Relaxed surfaces of Lu2Hf4Ga3N3 (Cmcm)

Miller indices refer to the conventional cell with roughly a = 9.8 Å, b = 5.7 Å, c = 14.0 Å. A slab's termination, or an adsorbate's site, needn't be the most stable one. Unless it was free, the lattice is the bulk crystal's, which may come from another functional.

A (010) slab (24 Ga, 32 Hf, 16 Lu and 24 N atoms), relaxed in r2SCAN with the first 46 atoms held:
96
Lattice="9.7939 0 0 0 13.8901 0 0 0 28.0843" pbc="T T F"
Hf 3.292 8.125 11.659
Hf 6.502 8.125 11.659
Lu 0 8.388 11.706
Lu 0 12.447 11.706
Hf 3.292 12.71 11.659
Hf 6.502 12.71 11.659
Ga 2.792 3.473 11.963
Ga 7.002 3.473 11.963
N 1.639 0 12.625
N 4.897 0 12.625
N 8.155 0 12.625
N 1.639 6.945 12.625
N 4.897 6.945 12.625
N 8.155 6.945 12.625
Ga 2.792 10.418 13.287
Ga 7.002 10.418 13.287
Lu 0 1.443 13.545
Lu 0 5.502 13.545
Hf 3.292 1.18 13.591
Hf 6.502 1.18 13.591
Hf 3.292 5.765 13.591
Hf 6.502 5.765 13.591
Ga 4.897 3.473 13.951
Ga 0 10.418 14.133
Hf 1.605 8.125 14.493
Hf 8.189 8.125 14.493
Lu 4.897 8.388 14.539
Lu 4.897 12.447 14.539
Hf 1.605 12.71 14.493
Hf 8.189 12.71 14.493
Ga 2.105 3.473 14.797
Ga 7.689 3.473 14.797
N 0 0 15.459
N 3.258 0 15.459
N 6.536 0 15.459
N 0 6.945 15.459
N 3.258 6.945 15.459
N 6.536 6.945 15.459
Ga 2.105 10.418 16.121
Ga 7.689 10.418 16.121
Hf 1.605 1.18 16.425
Hf 8.189 1.18 16.425
Lu 4.897 1.443 16.379
Lu 4.897 5.502 16.379
Hf 1.605 5.765 16.425
Hf 8.189 5.765 16.425
Ga 2.883 10.418 7.885
Ga 6.911 10.418 7.885
Ga 0 10.418 8.238
Lu 4.897 8.323 8.876
Lu 4.897 12.512 8.876
Hf 1.626 8.146 8.972
Hf 8.168 8.146 8.972
Hf 1.626 12.69 8.972
Hf 8.168 12.69 8.972
N 3.205 0.041 9.724
N 6.589 0.041 9.724
N 3.205 6.904 9.724
N 6.589 6.904 9.724
N 0 0.005 9.757
N 0 6.941 9.757
Ga 2.095 10.418 10.51
Ga 7.699 10.418 10.51
Lu 4.897 1.368 10.691
Lu 4.897 5.577 10.691
Hf 1.581 1.17 10.789
Hf 8.213 1.17 10.789
Hf 1.581 5.775 10.789
Hf 8.213 5.775 10.789
Ga 0 3.473 11.186
Ga 4.897 10.418 11.279
Ga 0 3.473 16.805
Ga 4.897 10.418 16.899
Hf 3.316 8.115 17.296
Hf 6.478 8.115 17.296
Hf 3.316 12.72 17.296
Hf 6.478 12.72 17.296
Lu 0 8.314 17.393
Lu 0 12.522 17.393
Ga 2.802 3.473 17.575
Ga 6.992 3.473 17.575
N 4.897 6.95 18.327
N 4.897 13.886 18.327
N 1.692 6.986 18.36
N 8.102 6.986 18.36
N 1.692 13.849 18.36
N 8.102 13.849 18.36
Hf 3.271 1.201 19.113
Hf 6.523 1.201 19.113
Hf 3.271 5.744 19.113
Hf 6.523 5.744 19.113
Lu 0 1.378 19.208
Lu 0 5.567 19.208
Ga 4.897 3.473 19.846
Ga 2.014 3.473 20.199
Ga 7.78 3.473 20.199

A (310) slab (24 Ga, 32 Hf, 16 Lu and 24 N atoms), relaxed in r2SCAN with the first 46 atoms held:
96
Lattice="9.8107 0 0 0 13.8901 0 0 0 28.0606" pbc="T T F"
Hf 3.273 8.125 11.707
Hf 9.786 8.125 11.66
Lu 6.569 8.388 11.661
Lu 6.569 12.447 11.661
Hf 3.273 12.71 11.707
Hf 9.786 12.71 11.66
Ga 0.488 3.473 11.942
Ga 6.06 3.473 11.954
N 1.637 0 12.61
N 4.911 0 12.616
N 8.185 0 12.622
N 1.637 6.945 12.61
N 4.911 6.945 12.616
N 8.185 6.945 12.622
Ga 3.762 10.418 13.278
Ga 9.333 10.418 13.29
Hf 6.549 1.18 13.524
Hf 6.549 5.765 13.524
Hf 0.036 1.18 13.572
Lu 3.252 1.443 13.571
Lu 3.252 5.502 13.571
Hf 0.036 5.765 13.572
Ga 8.186 3.473 13.951
Ga 6.536 10.418 14.11
Hf 4.875 8.125 14.489
Hf 8.173 8.125 14.536
Lu 1.658 8.388 14.489
Lu 1.658 12.447 14.489
Hf 4.875 12.71 14.489
Hf 8.173 12.71 14.536
Ga 1.149 3.473 14.783
Ga 5.388 3.473 14.771
N 0 0 15.445
N 6.537 0 15.439
N 0 6.945 15.445
N 6.537 6.945 15.439
N 3.274 0 15.451
N 3.274 6.945 15.451
Ga 4.423 10.418 16.119
Ga 8.662 10.418 16.107
Hf 1.638 1.18 16.353
Hf 4.936 1.18 16.401
Lu 8.152 1.443 16.4
Lu 8.152 5.502 16.4
Hf 1.638 5.765 16.353
Hf 4.936 5.765 16.401
Ga 3.741 10.418 7.816
Ga 9.334 10.418 7.845
Ga 6.579 10.418 8.345
Lu 1.646 8.443 8.886
Lu 1.646 12.392 8.886
Hf 4.903 8.148 8.976
Hf 8.186 8.079 8.995
Hf 4.903 12.687 8.976
Hf 8.186 12.756 8.995
N 0.019 0.034 9.715
N 6.523 0.066 9.704
N 0.019 6.911 9.715
N 6.523 6.879 9.704
N 3.282 6.965 9.733
N 3.282 13.87 9.733
Ga 4.41 10.418 10.494
Ga 8.689 10.418 10.463
Hf 1.674 1.139 10.689
Hf 1.674 5.806 10.689
Hf 4.903 1.172 10.77
Lu 8.161 1.399 10.772
Lu 8.161 5.546 10.772
Hf 4.903 5.773 10.77
Ga 3.254 3.473 11.15
Ga 1.63 10.418 11.338
Ga 3.281 3.473 16.723
Ga 1.657 10.418 16.91
Hf 0.008 8.117 17.291
Lu 6.561 8.344 17.288
Lu 6.561 12.491 17.288
Hf 0.008 12.718 17.291
Hf 3.237 8.084 17.372
Hf 3.237 12.751 17.372
Ga 0.501 3.473 17.567
Ga 6.033 3.473 17.597
N 1.629 0.02 18.328
N 1.629 6.925 18.328
N 4.892 6.979 18.345
N 4.892 13.857 18.345
N 8.199 7.011 18.357
N 8.199 13.824 18.357
Hf 6.536 1.134 19.066
Hf 0.008 1.203 19.085
Hf 0.008 5.742 19.085
Hf 6.536 5.811 19.066
Lu 3.264 1.498 19.175
Lu 3.264 5.447 19.175
Ga 8.142 3.473 19.716
Ga 1.17 3.473 20.245
Ga 5.388 3.473 20.215

A (110) slab (18 Ga, 24 Hf, 12 Lu and 18 N atoms), relaxed in r2SCAN:
72
Lattice="5.6578 0 0 0 13.8901 0 0 0 28.3638" pbc="T T F"
Lu 1.104 8.208 7.485
Lu 1.104 12.627 7.485
Hf 4.592 1.147 7.727
Hf 4.592 5.798 7.727
N 2.883 6.95 7.832
N 2.883 13.885 7.832
Ga 4.918 10.418 7.988
Ga 0.408 3.473 8.337
Ga 3.445 3.473 8.796
Hf 1.836 1.199 9.236
Hf 1.836 5.746 9.236
N 5.623 6.966 9.189
N 5.623 13.869 9.189
Hf 3.777 8.19 9.331
Ga 1.957 10.418 9.299
Hf 3.777 12.645 9.331
Ga 4.869 10.418 10.714
Lu 4.68 1.448 10.947
Ga 1.62 3.473 10.929
Lu 4.68 5.497 10.947
N 2.805 6.98 10.899
Hf 0.889 8.137 10.894
Hf 0.889 12.698 10.894
N 2.805 13.855 10.899
Hf 1.903 1.162 12.542
Hf 1.903 5.783 12.542
N 0.002 6.964 12.534
Ga 1.373 10.418 12.502
N 0.002 13.871 12.534
Lu 3.774 8.383 12.57
Lu 3.774 12.453 12.57
Ga 3.452 3.473 13.081
Ga 0.641 3.473 13.649
Hf 4.703 1.183 14.143
Hf 4.703 5.762 14.143
N 2.819 0 14.182
N 2.819 6.945 14.182
Hf 0.935 8.128 14.221
Hf 0.935 12.707 14.221
Ga 4.998 10.418 14.715
Ga 2.187 10.418 15.283
N 5.636 0.019 15.829
Lu 1.865 1.438 15.793
Lu 1.865 5.508 15.793
N 5.636 6.926 15.829
Hf 3.735 8.107 15.822
Hf 3.735 12.728 15.822
Ga 4.266 3.473 15.862
Lu 0.959 8.393 17.417
Ga 4.019 10.418 17.434
Lu 0.959 12.442 17.417
N 2.834 0.035 17.465
Hf 4.749 1.192 17.47
Hf 4.749 5.753 17.47
N 2.834 6.91 17.465
Ga 0.769 3.473 17.65
Hf 1.862 1.245 19.033
Hf 1.862 5.7 19.033
Ga 3.681 3.473 19.064
Hf 3.802 8.144 19.128
Hf 3.802 12.691 19.128
N 0.015 0.021 19.175
N 0.015 6.924 19.175
Ga 2.193 10.418 19.567
Ga 5.23 10.418 20.026
Ga 0.721 3.473 20.375
N 2.756 0.005 20.532
N 2.756 6.94 20.532
Hf 1.046 8.093 20.637
Hf 1.046 12.743 20.637
Lu 4.535 1.263 20.879
Lu 4.535 5.682 20.879

A (100) slab (18 Ga, 24 Hf, 12 Lu and 18 N atoms), relaxed in r2SCAN with the first 24 atoms held:
72
Lattice="5.6674 0 0 0 13.8901 0 0 0 28.3261" pbc="T T F"
N 2.834 0 12.517
Lu 0.92 1.443 12.517
Ga 4.16 3.473 12.517
Lu 0.92 5.502 12.517
N 2.834 6.945 12.517
Lu 4.748 8.388 12.517
Ga 1.508 10.418 12.517
Lu 4.748 12.447 12.517
Hf 3.8 1.18 14.122
Hf 3.8 5.765 14.122
Hf 1.868 8.125 14.122
Hf 1.868 12.71 14.122
N 0 0 14.156
N 0 6.945 14.156
Ga 2.172 3.473 14.622
Ga 3.496 10.418 14.622
Ga 5.005 3.473 15.309
Ga 0.662 10.418 15.309
N 2.834 0 15.775
Hf 0.966 1.18 15.809
Hf 0.966 5.765 15.809
N 2.834 6.945 15.775
Hf 4.702 8.125 15.809
Hf 4.702 12.71 15.809
Lu 3.969 1.43 7.624
Lu 3.969 5.515 7.624
Lu 1.698 8.375 7.624
Lu 1.698 12.46 7.624
Ga 1.721 3.473 7.722
Ga 3.946 10.418 7.722
N 0 0 7.797
N 0 6.945 7.797
N 2.834 0 9.08
N 2.834 6.945 9.08
Hf 1.009 1.172 9.228
Hf 1.009 5.773 9.228
Hf 4.658 8.117 9.228
Hf 4.658 12.718 9.228
Ga 5.027 3.473 9.505
Ga 0.64 10.418 9.505
Ga 2.094 3.473 10.52
Ga 3.573 10.418 10.52
N 0 0 10.869
Hf 3.786 1.182 10.911
Hf 3.786 5.763 10.911
N 0 6.945 10.869
Hf 1.882 8.127 10.911
Hf 1.882 12.708 10.911
N 0 0 17.424
Lu 3.765 1.44 17.418
Ga 1.258 3.473 17.386
Lu 3.765 5.505 17.418
N 0 6.945 17.424
Lu 1.902 8.385 17.418
Ga 4.41 10.418 17.386
Lu 1.902 12.45 17.418
Hf 0.966 1.226 19.043
Hf 0.966 5.72 19.043
Hf 4.701 8.171 19.043
Hf 4.701 12.665 19.043
N 2.834 0 19.116
N 2.834 6.945 19.116
Ga 5.012 3.473 19.54
Ga 0.656 10.418 19.54
Ga 2.428 3.473 20.023
Ga 3.239 10.418 20.023
N 0 0 20.536
N 0 6.945 20.536
Hf 3.911 1.133 20.652
Hf 3.911 5.812 20.652
Hf 1.756 8.078 20.652
Hf 1.756 12.757 20.652

A (021) slab (24 Ga, 32 Hf, 16 Lu and 24 N atoms), relaxed in r2SCAN with the first 44 atoms held:
96
Lattice="9.7939 0 0 -4.897 14.1762 0 0 0 27.581" pbc="T T F"
Lu 4.897 5.575 11.631
Hf -1.605 5.842 11.624
Hf 1.605 5.842 11.624
N 0 0 11.83
N 3.258 0 11.83
N 6.536 0 11.83
Hf 3.292 8.334 12.036
Hf 6.502 8.334 12.036
Lu 0 8.601 12.029
Lu 4.897 1.597 12.443
Ga 0 3.668 12.435
Hf 1.605 1.349 12.541
Hf 8.189 1.349 12.541
N -1.639 7.371 13.218
N 1.639 7.371 13.218
N 4.897 7.371 13.218
Ga -2.792 10.906 13.173
Ga 2.792 10.906 13.173
Ga 2.792 3.837 13.264
Ga 7.002 3.837 13.264
Hf -1.605 13.394 13.896
Hf 1.605 13.394 13.896
Ga 0 11.075 14.002
Lu 4.897 13.145 13.994
Lu 0 6.142 14.408
Hf 3.292 6.409 14.401
Hf 6.502 6.409 14.401
N 1.639 0.566 14.607
N 4.897 0.566 14.607
N 8.155 0.566 14.607
Hf -1.605 8.901 14.813
Hf 1.605 8.901 14.813
Lu 4.897 9.168 14.805
Lu 0 2.164 15.219
Ga 4.897 4.234 15.212
Hf 3.292 1.915 15.317
Hf 6.502 1.915 15.317
Ga -2.105 11.473 15.95
Ga 2.105 11.473 15.95
Ga 2.105 4.403 16.04
Ga 7.689 4.403 16.04
N 0 7.938 15.995
N 3.258 7.938 15.995
N 6.536 7.938 15.995
Ga -2.89 9.821 7.888
Ga 2.89 9.821 7.888
Ga 0 9.886 8.162
Lu 4.897 12.079 8.445
Hf -1.625 12.235 8.513
Hf 1.625 12.235 8.513
N -3.214 13.606 9.02
N 3.214 13.606 9.02
N 0 13.552 9.058
Lu 4.897 7.925 9.241
Hf -1.622 7.831 9.388
Hf 1.622 7.831 9.388
Lu 0 0.978 9.706
Hf 3.316 0.744 9.802
Hf 6.478 0.744 9.802
Ga 4.897 3.012 9.854
N 0 6.829 10.418
N 3.215 6.861 10.415
N 6.579 6.861 10.415
Ga 2.435 3.305 10.543
Ga 7.359 3.305 10.543
Ga -2.065 10.346 10.473
Ga 2.065 10.346 10.473
Ga 4.897 10.478 11.139
Hf -3.292 12.806 11.168
Hf 3.292 12.806 11.168
Lu 0 12.551 11.284
Hf -3.314 13.961 16.641
Hf 3.314 13.961 16.641
Ga 4.897 11.627 16.713
Lu 0 13.806 16.79
Hf -1.605 6.928 17.128
Hf 1.605 6.928 17.128
Lu 4.897 6.652 17.152
N 0 1.126 17.43
N 3.222 1.118 17.469
N 6.572 1.118 17.469
Hf 3.319 9.43 17.549
Hf 6.475 9.43 17.549
Lu 0 9.636 17.625
Hf 1.63 2.447 17.964
Hf 8.164 2.447 17.964
Lu 4.897 2.719 17.984
Ga 0 4.738 18.07
N -1.691 8.483 18.823
N 1.691 8.483 18.823
N 4.897 8.453 18.804
Ga 2.771 4.868 18.871
Ga 7.023 4.868 18.871
Hf 3.249 7.452 19.733
Hf 6.545 7.452 19.733
Lu 0 7.213 19.836
